Relaxed structures: P4/mmm MnAl(001) on F-43m ZnS(100)

4 cells of MnAl(001) on 2 of ZnS(100), with [010] along [001]; the film is strained by −3.8% and −3.8% in the plane and +4.1% along its normal. The learned potential PET-MAD placed the film on the substrate, for up to three pairs of terminations. DFT then relaxed up to 6 Å on each side of the interface, with the rest of the substrate held and the rest of the film rigid, and the same atoms of each slab alone.

The interface (16 Al, 16 Mn, 14 S and 14 Zn atoms), relaxed in r2SCAN+rVV10:
60
Lattice="3.7975 3.7975 0 -3.7975 3.7975 0 0 0 46.08" pbc="T T F"
S -0.004 1.899 6.659
Zn -0.004 0.452 8.268
Zn -0.002 3.349 8.266
S -1.901 3.801 9.53
S 1.893 3.801 9.531
Zn -1.876 5.699 10.884
Zn 1.87 5.699 10.886
S -0.003 1.899 12.212
S -0.003 5.697 12.241
Zn 0 0 13.567
Zn 0 3.797 13.567
S -1.899 3.798 14.909
S 1.899 3.797 14.909
Zn -1.899 1.899 16.252
Zn 1.899 1.899 16.252
S 0 1.899 17.595
S 0 5.696 17.595
Zn 0 0 18.937
Zn 0 3.797 18.937
S -1.898 3.815 20.256
S 1.898 3.778 20.301
Zn -1.898 1.937 21.579
Zn -1.899 5.655 21.66
S -0.047 1.859 22.968
S 0.048 5.655 22.967
Zn 0.393 3.695 24.356
Zn 3.404 3.694 24.355
S -1.9 4.551 25.321
Mn 1.898 2.816 26.491
Mn -1.901 2.697 26.728
Mn 0.031 0.824 26.763
Mn -0.033 4.621 26.763
Al 0.014 2.721 28.546
Al 1.897 4.618 28.534
Al -0.017 6.519 28.546
Al -1.9 4.629 28.595
Mn 0.003 0.821 30.393
Mn -1.9 2.721 30.407
Mn 1.897 2.721 30.429
Mn -0.006 4.619 30.393
Al -0.002 2.72 32.249
Al -1.9 4.619 32.249
Al 1.897 4.619 32.249
Al -0.002 6.517 32.249
Mn -0.002 0.821 34.082
Mn -1.9 2.72 34.082
Mn 1.897 2.72 34.082
Mn -0.002 4.619 34.082
Al -0.002 2.72 35.915
Al -1.9 4.619 35.915
Al 1.897 4.619 35.915
Al -0.002 6.517 35.915
Mn -0.002 0.821 37.748
Mn -1.9 2.72 37.748
Mn 1.897 2.72 37.748
Mn -0.002 4.619 37.748
Al -0.002 2.72 39.581
Al -1.9 4.619 39.581
Al 1.897 4.619 39.581
Al -0.002 6.517 39.581

The strained slab of P4/mmm MnAl(001) alone (16 Al and 16 Mn atoms), relaxed in r2SCAN+rVV10:
32
Lattice="3.7975 3.7975 0 -3.7975 3.7975 0 0 0 25.92" pbc="T T F"
Mn 0.006 1.408 6.544
Mn -1.893 3.307 6.544
Mn 1.905 3.307 6.544
Mn 0.006 5.206 6.544
Al 0.006 3.307 8.377
Al -1.893 5.206 8.377
Al 1.905 5.206 8.377
Al 0.006 7.105 8.377
Mn 0.006 1.408 10.21
Mn -1.893 3.307 10.21
Mn 1.905 3.307 10.21
Mn 0.006 5.206 10.21
Al 0.006 3.307 12.043
Al -1.893 5.206 12.043
Al 1.905 5.206 12.043
Al 0.006 7.105 12.043
Mn 0.006 1.408 13.877
Mn -1.893 3.307 13.877
Mn 1.905 3.307 13.877
Mn 0.006 5.206 13.877
Al 0.006 3.307 15.71
Al -1.893 5.206 15.71
Al 1.905 5.206 15.71
Al 0.006 7.105 15.71
Mn 0.006 1.408 17.543
Mn -1.893 3.307 17.543
Mn 1.905 3.307 17.543
Mn 0.006 5.206 17.543
Al 0.006 3.307 19.376
Al -1.893 5.206 19.376
Al 1.905 5.206 19.376
Al 0.006 7.105 19.376

The interface (16 Al, 16 Mn, 14 S and 14 Zn atoms), relaxed in r2SCAN+rVV10:
60
Lattice="3.7975 3.7975 0 -3.7975 3.7975 0 0 0 44.8" pbc="T T F"
Zn 1.893 1.901 6.602
S -0.215 1.901 6.802
S 0.205 5.699 6.798
Zn -0.002 0.001 8.189
Zn -0.002 3.801 8.189
S -1.901 3.815 9.541
S 1.896 3.783 9.539
Zn -1.898 1.899 10.879
Zn 1.899 1.901 10.9
S 0 1.899 12.223
S 0 5.696 12.223
Zn 0 0 13.565
Zn 0 3.797 13.565
S -1.899 3.798 14.908
S 1.899 3.797 14.908
Zn -1.899 1.899 16.25
Zn 1.899 1.899 16.25
S 0 1.899 17.593
S 0 5.696 17.593
Zn 0 0 18.943
Zn -0.001 3.797 18.918
S -1.881 3.797 20.267
S 1.88 3.797 20.266
Zn 1.899 1.899 21.617
Zn 1.898 5.696 21.617
S 0 1.679 22.963
S 0 5.915 22.964
Zn -0.01 3.797 23.76
Mn -0.008 1.939 25.465
Mn -0.008 5.654 25.465
Mn -1.937 3.796 25.567
Mn 1.921 3.796 25.567
Al 1.891 1.898 27.337
Al 3.789 3.796 27.338
Al 1.891 5.695 27.337
Al -0.008 3.796 27.351
Mn -0.008 1.901 29.193
Mn -1.91 3.796 29.174
Mn 1.893 3.796 29.174
Mn -0.008 5.691 29.193
Al 1.891 1.897 31.004
Al -0.008 3.796 31.004
Al 3.789 3.796 31.004
Al 1.891 5.695 31.004
Mn -0.008 1.897 32.837
Mn -1.907 3.796 32.837
Mn 1.891 3.796 32.837
Mn -0.008 5.695 32.837
Al 1.891 1.897 34.67
Al -0.008 3.796 34.67
Al 3.789 3.796 34.67
Al 1.891 5.695 34.67
Mn -0.008 1.897 36.503
Mn -1.907 3.796 36.503
Mn 1.891 3.796 36.503
Mn -0.008 5.695 36.503
Al 1.891 1.897 38.336
Al -0.008 3.796 38.336
Al 3.789 3.796 38.336
Al 1.891 5.695 38.336

The interface (16 Al, 16 Mn, 14 S and 14 Zn atoms), relaxed in r2SCAN+rVV10:
60
Lattice="3.7975 3.7975 0 -3.7975 3.7975 0 0 0 44.8" pbc="T T F"
Zn 1.893 1.901 6.576
S -0.215 1.901 6.776
S 0.205 5.699 6.772
Zn -0.002 0.001 8.163
Zn -0.002 3.801 8.163
S -1.901 3.815 9.515
S 1.896 3.783 9.513
Zn -1.898 1.899 10.853
Zn 1.899 1.901 10.875
S 0 1.899 12.197
S 0 5.696 12.197
Zn 0 0 13.539
Zn 0 3.797 13.539
S -1.899 3.798 14.882
S 1.899 3.797 14.882
Zn -1.899 1.899 16.225
Zn 1.899 1.899 16.225
S 0 1.899 17.567
S 0 5.696 17.567
Zn -3.796 3.797 18.913
Zn 0.003 3.797 18.888
S -1.877 3.795 20.235
S 1.882 3.795 20.237
Zn -1.896 1.897 21.585
Zn -1.895 5.693 21.585
S 0.003 1.669 22.902
S 0.003 5.914 22.904
Zn 0.014 3.791 23.715
Al 0.008 1.844 25.422
Al 0.008 5.734 25.424
Al -1.851 3.789 25.539
Al 1.868 3.789 25.54
Mn -1.89 1.891 27.209
Mn -3.789 3.79 27.172
Mn -1.891 5.687 27.209
Mn 0.007 3.789 27.285
Al -1.901 3.789 29.042
Al 1.917 3.789 29.041
Al 0.008 1.878 29.052
Al 0.008 5.7 29.051
Mn -1.891 1.89 30.879
Mn -3.79 3.789 30.879
Mn 0.008 3.789 30.879
Mn -1.891 5.688 30.879
Al 0.008 1.89 32.712
Al -1.891 3.789 32.712
Al 1.907 3.789 32.712
Al 0.008 5.688 32.712
Mn -1.891 1.89 34.545
Mn -3.79 3.789 34.545
Mn 0.008 3.789 34.545
Mn -1.891 5.688 34.545
Al 0.008 1.89 36.378
Al -1.891 3.789 36.378
Al 1.907 3.789 36.378
Al 0.008 5.688 36.378
Mn -1.891 1.89 38.211
Mn -3.79 3.789 38.211
Mn 0.008 3.789 38.211
Mn -1.891 5.688 38.211

The strained slab of P4/mmm MnAl(001) alone (16 Al and 16 Mn atoms), relaxed in r2SCAN+rVV10:
32
Lattice="3.7975 3.7975 0 -3.7975 3.7975 0 0 0 25.92" pbc="T T F"
Al 0.008 1.889 6.58
Al -1.891 3.788 6.58
Al 1.907 3.788 6.58
Al 0.008 5.687 6.58
Mn 0.008 3.788 8.373
Mn -1.891 5.687 8.373
Mn 1.907 5.686 8.373
Mn 0.008 7.585 8.373
Al 0.008 1.889 10.224
Al -1.891 3.788 10.224
Al 1.907 3.788 10.224
Al 0.008 5.687 10.224
Mn 0.008 3.788 12.043
Mn -1.891 5.687 12.043
Mn 1.907 5.686 12.043
Mn 0.008 7.585 12.043
Al 0.008 1.889 13.877
Al -1.891 3.788 13.877
Al 1.907 3.788 13.877
Al 0.008 5.687 13.877
Mn 0.008 3.788 15.71
Mn -1.891 5.687 15.71
Mn 1.907 5.686 15.71
Mn 0.008 7.585 15.71
Al 0.008 1.889 17.543
Al -1.891 3.788 17.543
Al 1.907 3.788 17.543
Al 0.008 5.687 17.543
Mn 0.008 3.788 19.376
Mn -1.891 5.687 19.376
Mn 1.907 5.686 19.376
Mn 0.008 7.585 19.376
